Relaxed structures: Pm-3m RuAl(100) on R-3c GaBO3(10-11)

10 cells of RuAl(100) on 4 of GaBO3(10-11), with [03-1] along [1-210]; the film is strained by +4.0% and −2.9% in the plane and −0.1% along its normal. The learned potential PET-MAD placed the film on the substrate, for up to three pairs of terminations. DFT then relaxed up to 6 Å on each side of the interface, with the rest of the substrate held and the rest of the film rigid, and the same atoms of each slab alone.

The interface (40 Al, 36 B, 36 Ga, 108 O and 40 Ru atoms), relaxed in r2SCAN+rVV10:
260
Lattice="9.1434 0 0 0 9.7914 0 0 0 43.2" pbc="T T F"
O 2.99 3.424 7.027
O 7.562 3.424 7.027
O 0.84 0.982 7.45
O 5.412 0.982 7.45
Ga 4.534 2.602 7.55
Ga 9.106 2.602 7.55
O 3.332 9.538 7.89
O 7.904 9.538 7.89
B 2.361 4.017 8.073
B 6.932 4.017 8.073
O 0.968 4.112 8.057
O 5.54 4.112 8.057
B 0.04 0.026 8.152
B 4.612 0.026 8.152
O 1.503 6.586 8.924
O 6.074 6.586 8.924
Ga 2.28 0.593 9.157
Ga 6.852 0.593 9.157
O 3.749 1.945 9.157
O 8.321 1.945 9.157
O 3.03 4.423 9.227
O 7.602 4.423 9.227
Ga 0.042 5.532 9.271
Ga 4.614 5.532 9.271
O 0.716 9.318 9.275
O 5.287 9.318 9.275
B 2.199 7 9.995
B 6.771 7 9.995
O 3.595 7.067 9.973
O 8.166 7.067 9.973
O 1.344 2.194 10.102
O 5.916 2.194 10.102
B 4.551 2.178 10.225
B 9.123 2.178 10.225
O 0.691 4.735 10.895
O 5.262 4.735 10.895
O 2.991 9.694 10.862
O 7.562 9.694 10.862
Ga 4.563 8.487 10.975
Ga 9.135 8.487 10.975
Ga 2.292 3.618 11.075
Ga 6.863 3.618 11.075
O 1.575 7.346 11.211
O 6.146 7.346 11.211
O 3.888 2.498 11.369
O 8.459 2.498 11.369
O 0.914 0.218 11.988
B 2.287 0.205 12.019
O 5.486 0.218 11.988
B 6.859 0.205 12.019
B 0.003 5.096 12.037
O 3.2 5.128 11.973
B 4.575 5.096 12.037
O 7.772 5.128 11.973
O 1.597 2.863 12.78
O 6.169 2.863 12.78
O 3.883 7.759 12.78
O 8.455 7.759 12.78
Ga 0 1.694 12.975
Ga 4.572 1.694 12.975
Ga 2.286 6.59 12.975
Ga 6.858 6.59 12.975
O 2.975 0.525 13.171
O 7.546 0.525 13.171
O 0.689 5.42 13.171
O 5.261 5.42 13.171
B 2.286 3.185 13.928
O 3.664 3.185 13.928
B 6.858 3.185 13.928
O 8.235 3.185 13.928
B 0 8.08 13.928
O 1.378 8.08 13.928
B 4.572 8.08 13.928
O 5.949 8.08 13.928
O 0.689 0.949 14.686
O 5.261 0.949 14.686
O 2.975 5.844 14.686
O 7.546 5.844 14.686
Ga 0 4.675 14.882
Ga 4.572 4.675 14.882
Ga 2.286 9.571 14.882
Ga 6.858 9.571 14.882
O 1.597 3.506 15.077
O 6.169 3.506 15.077
O 3.883 8.402 15.077
O 8.455 8.402 15.077
B 0 1.27 15.835
O 3.194 1.27 15.835
B 4.572 1.27 15.835
O 7.766 1.27 15.835
O 0.908 6.166 15.835
B 2.286 6.166 15.835
O 5.48 6.166 15.835
B 6.858 6.166 15.835
O 3.883 3.93 16.592
O 8.455 3.93 16.592
O 1.597 8.826 16.592
O 6.169 8.826 16.592
Ga 2.286 2.761 16.788
Ga 6.858 2.761 16.788
Ga 0 7.657 16.788
Ga 4.572 7.657 16.788
O 0.689 1.592 16.984
O 5.261 1.592 16.984
O 2.975 6.488 16.984
O 7.546 6.488 16.984
B 0 4.252 17.741
O 1.378 4.252 17.741
B 4.572 4.252 17.741
O 5.949 4.252 17.741
B 2.286 9.148 17.741
O 3.664 9.148 17.741
B 6.858 9.148 17.741
O 8.235 9.148 17.741
O 2.975 2.016 18.498
O 7.546 2.016 18.498
O 0.689 6.912 18.498
O 5.261 6.912 18.498
Ga 0 0.847 18.694
Ga 4.572 0.847 18.694
Ga 2.286 5.743 18.694
Ga 6.858 5.743 18.694
O 3.883 4.574 18.89
O 8.455 4.574 18.89
O 1.597 9.469 18.89
O 6.169 9.469 18.89
O 5.467 2.326 19.65
B 2.267 2.372 19.612
B 6.842 2.364 19.614
B 4.57 7.239 19.634
O 7.771 7.227 19.646
B 9.142 7.248 19.631
O 0.895 2.338 19.659
O 3.2 7.231 19.659
O 3.841 0.092 20.431
O 8.431 0.092 20.398
O 1.603 5.011 20.422
O 6.17 5.003 20.415
Ga 9.134 3.884 20.633
Ga 2.276 8.735 20.622
Ga 6.872 8.722 20.619
O 7.529 2.727 20.741
Ga 4.565 3.846 20.671
O 2.937 2.725 20.754
O 0.706 7.601 20.76
O 5.278 7.57 20.772
O 5.883 0.347 21.629
B 4.519 0.443 21.577
B 9.032 0.423 21.613
B 2.249 5.343 21.616
B 6.856 5.298 21.578
O 8.226 5.332 21.624
O 1.293 0.383 21.661
O 3.646 5.315 21.666
Ga 6.825 1.913 22.34
Ga 2.112 1.968 22.319
O 5.21 2.962 22.311
O 0.6 3.093 22.341
O 7.627 7.921 22.278
O 2.99 7.979 22.321
Ga 0.12 6.892 22.448
Ga 4.619 6.891 22.438
O 3.825 0.99 22.64
O 8.309 0.82 22.666
O 6.111 5.553 22.707
O 1.548 5.677 22.718
B 4.363 2.287 23.322
B 8.995 2.881 23.504
O 7.649 3.22 23.471
B 6.966 7.959 23.5
O 3.102 2.984 23.557
O 5.614 7.965 23.598
B 2.337 8.072 23.557
O 0.987 8.082 23.69
Ga 6.342 4.507 24.301
O 5.161 2.023 24.446
O 0.461 2.284 24.564
O 7.73 7.815 24.626
O 3.183 8.158 24.625
Ga 2.966 4.653 24.724
Ru 3.942 6.69 25.928
Ru 0.258 8.473 25.878
Ru 2.015 2.61 26.015
Ru 4.852 3.541 26.035
Ru 5.986 1.101 26.067
Ru 8.301 1.664 26.071
Ru 0.997 5.499 26.094
Ru 6.393 7.351 26.076
Ru 2.858 9.495 26.08
Ru 7.785 4.887 26.184
Al 1.069 0.674 27.478
Al 3.857 1.684 27.546
Al 2.986 4.61 27.489
Al 2.005 7.521 27.474
Al 4.823 8.734 27.481
Al 7.563 9.417 27.492
Al 6.694 2.877 27.623
Al 0.273 3.558 27.592
Al 5.682 5.488 27.566
Al 8.459 6.764 27.601
Ru 5.756 0.772 28.935
Ru 3.88 6.643 28.924
Ru 2.938 9.514 28.943
Ru 8.449 1.672 28.975
Ru 2.067 2.668 28.995
Ru 4.78 3.664 29.012
Ru 7.593 4.705 29.039
Ru 1.127 5.597 28.966
Ru 6.567 7.565 28.957
Ru 0.237 8.581 28.979
Al 1.144 0.732 30.476
Al 3.891 1.674 30.463
Al 6.632 2.693 30.477
Al 0.235 3.64 30.486
Al 2.962 4.668 30.46
Al 5.691 5.629 30.472
Al 8.458 6.643 30.481
Al 2.056 7.561 30.463
Al 4.795 8.595 30.457
Al 7.526 9.524 30.47
Ru 5.71 0.729 31.937
Ru 8.453 1.708 31.937
Ru 2.053 2.688 31.937
Ru 4.796 3.667 31.937
Ru 7.539 4.646 31.937
Ru 1.139 5.625 31.937
Ru 3.882 6.604 31.937
Ru 6.625 7.583 31.937
Ru 0.224 8.562 31.937
Ru 2.967 9.542 31.937
Al 1.139 0.731 33.383
Al 3.882 1.71 33.383
Al 6.625 2.689 33.383
Al 0.225 3.668 33.383
Al 2.968 4.647 33.383
Al 5.711 5.627 33.383
Al 8.454 6.606 33.383
Al 2.054 7.585 33.383
Al 4.797 8.564 33.383
Al 7.54 9.543 33.383
Ru 5.71 0.729 34.941
Ru 8.453 1.708 34.941
Ru 2.053 2.687 34.941
Ru 4.796 3.666 34.941
Ru 7.539 4.646 34.941
Ru 1.139 5.625 34.941
Ru 3.882 6.604 34.941
Ru 6.625 7.583 34.941
Ru 0.224 8.562 34.941
Ru 2.967 9.541 34.941
Al 1.139 0.732 36.199
Al 3.882 1.711 36.199
Al 6.625 2.69 36.199
Al 0.224 3.67 36.199
Al 2.967 4.649 36.199
Al 5.71 5.628 36.199
Al 8.454 6.607 36.199
Al 2.053 7.586 36.199
Al 4.796 8.565 36.199
Al 7.539 9.544 36.199

The strained slab of Pm-3m RuAl(100) alone (40 Al and 40 Ru atoms), relaxed in r2SCAN+rVV10:
80
Lattice="9.1434 0 0 0 9.7914 0 0 0 24" pbc="T T F"
Ru 5.285 0.965 6.941
Ru 8.62 1.543 6.941
Ru 1.627 2.923 6.94
Ru 4.963 3.501 6.941
Ru 7.113 4.882 6.94
Ru 1.306 5.459 6.94
Ru 3.457 6.84 6.941
Ru 6.791 7.417 6.941
Ru 8.941 8.798 6.94
Ru 3.135 9.376 6.94
Al 1.139 0.696 8.436
Al 3.622 1.811 8.437
Al 6.625 2.655 8.437
Al 9.108 3.769 8.437
Al 2.968 4.613 8.437
Al 5.451 5.727 8.437
Al 8.454 6.571 8.437
Al 1.793 7.686 8.436
Al 4.796 8.53 8.437
Al 7.279 9.644 8.437
Ru 5.53 0.794 9.843
Ru 8.375 1.713 9.843
Ru 1.872 2.753 9.843
Ru 4.717 3.671 9.843
Ru 7.359 4.711 9.843
Ru 1.06 5.629 9.843
Ru 3.701 6.669 9.843
Ru 6.546 7.588 9.843
Ru 0.044 8.628 9.843
Ru 2.889 9.546 9.843
Al 1.032 0.749 11.345
Al 3.729 1.758 11.345
Al 6.518 2.707 11.345
Al 0.072 3.717 11.345
Al 2.86 4.665 11.345
Al 5.558 5.675 11.345
Al 8.346 6.624 11.345
Al 1.901 7.633 11.345
Al 4.689 8.582 11.345
Al 7.387 9.592 11.345
Ru 5.581 0.764 12.803
Ru 8.324 1.743 12.803
Ru 1.923 2.722 12.803
Ru 4.666 3.701 12.803
Ru 7.409 4.681 12.803
Ru 1.009 5.66 12.803
Ru 3.752 6.639 12.803
Ru 6.495 7.618 12.803
Ru 0.095 8.597 12.803
Ru 2.838 9.576 12.803
Al 1.01 0.765 14.248
Al 3.753 1.745 14.248
Al 6.496 2.724 14.248
Al 0.095 3.703 14.248
Al 2.838 4.682 14.248
Al 5.581 5.661 14.248
Al 8.324 6.64 14.248
Al 1.924 7.619 14.248
Al 4.667 8.598 14.248
Al 7.41 9.578 14.248
Ru 5.581 0.764 15.806
Ru 8.324 1.743 15.806
Ru 1.923 2.722 15.806
Ru 4.666 3.701 15.806
Ru 7.409 4.68 15.806
Ru 1.009 5.659 15.806
Ru 3.752 6.639 15.806
Ru 6.495 7.618 15.806
Ru 0.095 8.597 15.806
Ru 2.838 9.576 15.806
Al 1.009 0.767 17.065
Al 3.752 1.746 17.065
Al 6.495 2.725 17.065
Al 0.095 3.704 17.065
Al 2.838 4.683 17.065
Al 5.581 5.662 17.065
Al 8.324 6.642 17.065
Al 1.923 7.621 17.065
Al 4.667 8.6 17.065
Al 7.41 9.579 17.065

The interface (40 Al, 36 B, 36 Ga, 108 O and 40 Ru atoms), relaxed in r2SCAN+rVV10:
260
Lattice="9.1434 0 0 0 9.7914 0 0 0 43.2" pbc="T T F"
O 2.99 3.424 7.044
O 7.562 3.424 7.044
O 0.84 0.982 7.468
O 5.412 0.982 7.468
Ga 4.534 2.602 7.567
Ga 9.106 2.602 7.567
O 3.332 9.538 7.908
O 7.904 9.538 7.908
B 2.361 4.017 8.091
B 6.932 4.017 8.091
O 0.968 4.112 8.074
O 5.54 4.112 8.074
B 0.04 0.026 8.169
B 4.612 0.026 8.169
O 1.503 6.586 8.941
O 6.074 6.586 8.941
Ga 2.28 0.593 9.175
Ga 6.852 0.593 9.175
O 3.749 1.945 9.174
O 8.321 1.945 9.174
O 3.03 4.423 9.244
O 7.602 4.423 9.244
Ga 0.042 5.532 9.288
Ga 4.614 5.532 9.288
O 0.716 9.318 9.292
O 5.287 9.318 9.292
B 2.199 7 10.013
B 6.771 7 10.013
O 3.595 7.067 9.99
O 8.166 7.067 9.99
O 1.344 2.194 10.12
O 5.916 2.194 10.12
B 4.551 2.178 10.242
B 9.123 2.178 10.242
O 0.691 4.735 10.913
O 5.262 4.735 10.913
O 2.991 9.694 10.88
O 7.562 9.694 10.88
Ga 4.563 8.487 10.992
Ga 9.135 8.487 10.992
Ga 2.292 3.618 11.092
Ga 6.863 3.618 11.092
O 1.575 7.346 11.229
O 6.146 7.346 11.229
O 3.888 2.498 11.387
O 8.459 2.498 11.387
O 0.914 0.218 12.005
B 2.287 0.205 12.036
O 5.486 0.218 12.005
B 6.859 0.205 12.036
O 3.2 5.128 11.99
O 7.772 5.128 11.99
B 0.003 5.096 12.054
B 4.575 5.096 12.054
O 1.597 2.863 12.797
O 6.169 2.863 12.797
O 3.883 7.759 12.797
O 8.455 7.759 12.797
Ga 0 1.694 12.993
Ga 4.572 1.694 12.993
Ga 2.286 6.59 12.993
Ga 6.858 6.59 12.993
O 2.975 0.525 13.188
O 7.546 0.525 13.188
O 0.689 5.42 13.188
O 5.261 5.42 13.188
B 2.286 3.185 13.946
O 3.664 3.185 13.946
B 6.858 3.185 13.946
O 8.235 3.185 13.946
B 0 8.08 13.946
O 1.378 8.08 13.946
B 4.572 8.08 13.946
O 5.949 8.08 13.946
O 0.689 0.949 14.703
O 5.261 0.949 14.703
O 2.975 5.844 14.703
O 7.546 5.844 14.703
Ga 0 4.675 14.899
Ga 4.572 4.675 14.899
Ga 2.286 9.571 14.899
Ga 6.858 9.571 14.899
O 1.597 3.506 15.095
O 6.169 3.506 15.095
O 3.883 8.402 15.095
O 8.455 8.402 15.095
B 0 1.27 15.852
O 3.194 1.27 15.852
B 4.572 1.27 15.852
O 7.766 1.27 15.852
O 0.908 6.166 15.852
B 2.286 6.166 15.852
O 5.48 6.166 15.852
B 6.858 6.166 15.852
O 3.883 3.93 16.61
O 8.455 3.93 16.61
O 1.597 8.826 16.61
O 6.169 8.826 16.61
Ga 2.286 2.761 16.805
Ga 6.858 2.761 16.805
Ga 0 7.657 16.805
Ga 4.572 7.657 16.805
O 0.689 1.592 17.001
O 5.261 1.592 17.001
O 2.975 6.488 17.001
O 7.546 6.488 17.001
B 0 4.252 17.759
O 1.378 4.252 17.759
B 4.572 4.252 17.759
O 5.949 4.252 17.759
B 2.286 9.148 17.759
O 3.664 9.148 17.759
B 6.858 9.148 17.759
O 8.235 9.148 17.759
O 2.975 2.016 18.516
O 7.546 2.016 18.516
O 0.689 6.912 18.516
O 5.261 6.912 18.516
Ga 0 0.847 18.712
Ga 4.572 0.847 18.712
Ga 2.286 5.743 18.712
Ga 6.858 5.743 18.712
O 3.883 4.574 18.907
O 8.455 4.574 18.907
O 1.597 9.469 18.907
O 6.169 9.469 18.907
O 0.908 2.321 19.65
B 2.281 2.351 19.648
O 5.467 2.328 19.693
B 6.848 2.337 19.656
B 0.017 7.219 19.685
O 3.196 7.212 19.689
B 4.59 7.246 19.694
O 7.787 7.204 19.677
O 3.871 0.089 20.407
O 8.447 0.084 20.43
O 1.565 4.988 20.388
O 6.198 4.989 20.393
Ga 9.122 3.816 20.564
Ga 4.576 3.856 20.64
Ga 2.316 8.678 20.622
Ga 6.834 8.681 20.604
O 2.951 2.69 20.804
O 7.533 2.665 20.793
O 5.246 7.6 20.822
O 0.71 7.529 20.856
B 4.612 0.461 21.491
B 2.259 5.255 21.542
B 6.857 5.406 21.52
O 1.35 0.339 21.61
O 5.962 0.387 21.568
B 9.089 0.382 21.619
O 3.624 5.264 21.59
O 8.236 5.332 21.632
O 0.684 2.978 22.223
O 7.55 8 22.253
Ga 2.205 1.824 22.416
O 5.213 3.177 22.43
O 2.963 8.1 22.431
O 3.974 1.089 22.532
Ga 6.946 1.764 22.485
O 6.132 5.759 22.623
Ga 0.004 6.834 22.595
O 1.562 5.499 22.696
O 8.463 0.733 22.761
Ga 4.331 6.654 22.959
B 4.551 2.204 23.332
O 7.73 3.275 23.341
B 9.082 3.355 23.316
B 6.94 7.855 23.488
B 2.177 8.49 23.524
O 3.282 2.732 23.945
Ga 6.127 4.326 23.887
O 5.696 8.275 23.898
O 1.228 7.566 23.998
O 5.669 1.736 24.121
O 2.277 9.688 24.136
O 7.828 7.177 24.299
O 0.638 3.803 24.367
Ga 2.361 4.891 24.392
Al 5.184 8.645 25.735
Al 4.311 5.94 25.819
Al 5.965 1.749 25.93
Al 3.212 2.65 25.901
Al 1.364 7.004 25.894
Al 2.301 9.723 25.93
Al 8.704 0.826 26.132
Al 0.368 3.716 26.115
Al 7.83 7.612 26.057
Al 6.879 4.798 26.205
Ru 2.378 4.848 26.92
Ru 3.293 7.765 27.235
Ru 4.157 0.815 27.286
Ru 4.983 3.768 27.34
Ru 6.867 9.614 27.303
Ru 1.4 1.82 27.358
Ru 7.741 2.766 27.395
Ru 8.781 5.751 27.399
Ru 5.956 6.751 27.41
Ru 0.494 8.708 27.401
Al 3.218 2.789 28.837
Al 0.513 3.776 28.849
Al 4.101 5.744 28.8
Al 1.474 6.739 28.812
Al 8.7 0.836 28.895
Al 5.936 1.801 28.861
Al 6.878 4.763 28.892
Al 7.805 7.704 28.888
Al 5.05 8.717 28.863
Al 2.345 9.654 28.853
Ru 4.136 0.849 30.344
Ru 1.403 1.83 30.336
Ru 7.799 2.801 30.341
Ru 5.044 3.783 30.318
Ru 2.321 4.764 30.279
Ru 8.736 5.742 30.331
Ru 5.959 6.716 30.338
Ru 3.245 7.69 30.325
Ru 0.502 8.671 30.343
Ru 6.884 9.655 30.341
Al 8.717 0.844 31.782
Al 5.974 1.823 31.782
Al 3.231 2.802 31.782
Al 0.488 3.781 31.782
Al 6.888 4.76 31.782
Al 4.145 5.739 31.782
Al 1.402 6.718 31.782
Al 7.803 7.698 31.782
Al 5.06 8.677 31.782
Al 2.317 9.656 31.782
Ru 4.147 0.842 33.271
Ru 1.404 1.821 33.271
Ru 7.804 2.8 33.271
Ru 5.061 3.779 33.271
Ru 2.318 4.758 33.271
Ru 8.719 5.737 33.271
Ru 5.976 6.716 33.271
Ru 3.232 7.696 33.271
Ru 0.489 8.675 33.271
Ru 6.89 9.654 33.271
Al 8.718 0.842 34.739
Al 5.975 1.821 34.739
Al 3.232 2.8 34.739
Al 0.489 3.779 34.739
Al 6.889 4.758 34.739
Al 4.146 5.738 34.739
Al 1.403 6.717 34.739
Al 7.803 7.696 34.739
Al 5.061 8.675 34.739
Al 2.317 9.654 34.739
Ru 4.147 0.841 36.124
Ru 1.404 1.821 36.124
Ru 7.804 2.8 36.124
Ru 5.061 3.779 36.124
Ru 2.318 4.758 36.124
Ru 8.718 5.737 36.124
Ru 5.975 6.716 36.124
Ru 3.232 7.695 36.124
Ru 0.489 8.675 36.124
Ru 6.89 9.654 36.124

The strained slab of Pm-3m RuAl(100) alone (40 Al and 40 Ru atoms), relaxed in r2SCAN+rVV10:
80
Lattice="9.1434 0 0 0 9.7914 0 0 0 24" pbc="T T F"
Al 8.703 0.694 6.988
Al 5.96 1.673 6.988
Al 3.217 2.653 6.988
Al 0.474 3.632 6.988
Al 6.874 4.611 6.988
Al 4.131 5.59 6.988
Al 1.388 6.569 6.988
Al 7.789 7.548 6.988
Al 5.045 8.527 6.988
Al 2.303 9.507 6.988
Ru 4.131 0.694 8.215
Ru 1.388 1.673 8.215
Ru 7.789 2.653 8.215
Ru 5.046 3.632 8.215
Ru 2.303 4.611 8.215
Ru 8.703 5.59 8.215
Ru 5.96 6.569 8.215
Ru 3.217 7.548 8.215
Ru 0.474 8.527 8.215
Ru 6.874 9.507 8.215
Al 8.703 0.694 9.779
Al 5.96 1.673 9.779
Al 3.217 2.652 9.779
Al 0.474 3.632 9.779
Al 6.874 4.611 9.779
Al 4.131 5.59 9.779
Al 1.388 6.569 9.779
Al 7.789 7.548 9.779
Al 5.046 8.527 9.779
Al 2.303 9.507 9.779
Ru 4.131 0.694 11.236
Ru 1.388 1.673 11.236
Ru 7.789 2.652 11.236
Ru 5.046 3.631 11.236
Ru 2.303 4.611 11.236
Ru 8.703 5.59 11.236
Ru 5.96 6.569 11.236
Ru 3.217 7.548 11.236
Ru 0.474 8.527 11.236
Ru 6.874 9.506 11.236
Al 8.703 0.694 12.697
Al 5.96 1.673 12.697
Al 3.217 2.653 12.697
Al 0.474 3.632 12.697
Al 6.874 4.611 12.697
Al 4.131 5.59 12.697
Al 1.388 6.569 12.697
Al 7.788 7.548 12.697
Al 5.045 8.527 12.697
Al 2.302 9.507 12.697
Ru 4.132 0.692 14.186
Ru 1.389 1.671 14.186
Ru 7.79 2.651 14.186
Ru 5.047 3.63 14.186
Ru 2.304 4.609 14.186
Ru 8.704 5.588 14.186
Ru 5.961 6.567 14.186
Ru 3.218 7.546 14.186
Ru 0.475 8.525 14.186
Ru 6.875 9.504 14.186
Al 8.703 0.693 15.653
Al 5.96 1.672 15.653
Al 3.217 2.651 15.653
Al 0.474 3.63 15.653
Al 6.875 4.609 15.653
Al 4.132 5.588 15.653
Al 1.389 6.567 15.653
Al 7.789 7.546 15.653
Al 5.046 8.526 15.653
Al 2.303 9.505 15.653
Ru 4.132 0.692 17.038
Ru 1.389 1.671 17.038
Ru 7.79 2.65 17.038
Ru 5.046 3.63 17.038
Ru 2.304 4.609 17.038
Ru 8.704 5.588 17.038
Ru 5.961 6.567 17.038
Ru 3.218 7.546 17.038
Ru 0.475 8.525 17.038
Ru 6.875 9.504 17.038
